Relaxed structures from a DFT study of NbCl5 (C2/m)

They can include metastable forms and reference structures, such as a clean host or a free molecule. Learned potentials proposed many of the starting structures, and made any amorphous part.

A crystal (NbCl5), relaxed in rev-vdW-DF2:
{"group": "C2/m", "cell": {"a": 18.399, "b": 17.844, "c": 5.83, "beta": 90.49}, "sites": [["Cl", "4i", 0.0519, 0, 0.2282], ["Cl", "4i", 0.1148, 0.5, 0.7105], ["Cl", "4i", 0.2186, 0.5, 0.2603], ["Cl", "8j", 0.0561, 0.1916, 0.2465], ["Cl", "8j", 0.0649, 0.4024, 0.2508], ["Cl", "8j", 0.1019, 0.0974, 0.7709], ["Cl", "8j", 0.1108, 0.3086, 0.7304], ["Cl", "8j", 0.2228, 0.3085, 0.2414], ["Cl", "8j", 0.2313, 0.0974, 0.28], ["Nb", "4g", 0, 0.1109, 0], ["Nb", "8j", 0.1668, 0.3891, 0.4857]]}

A crystal (NbCl5), relaxed in rev-vdW-DF2:
{"group": "P2_1/c", "cell": {"a": 7.853, "b": 10.186, "c": 11.204, "beta": 134.16}, "sites": [["Cl", "4e", 0.0716, 0.1227, 0.4343], ["Cl", "4e", 0.1092, 0.6175, 0.4384], ["Cl", "4e", 0.3209, 0.1115, 0.8606], ["Cl", "4e", 0.3223, 0.6383, 0.8691], ["Cl", "4e", 0.4953, 0.1242, 0.2293], ["Nb", "4e", 0.281, 0.6403, 0.3351]]}
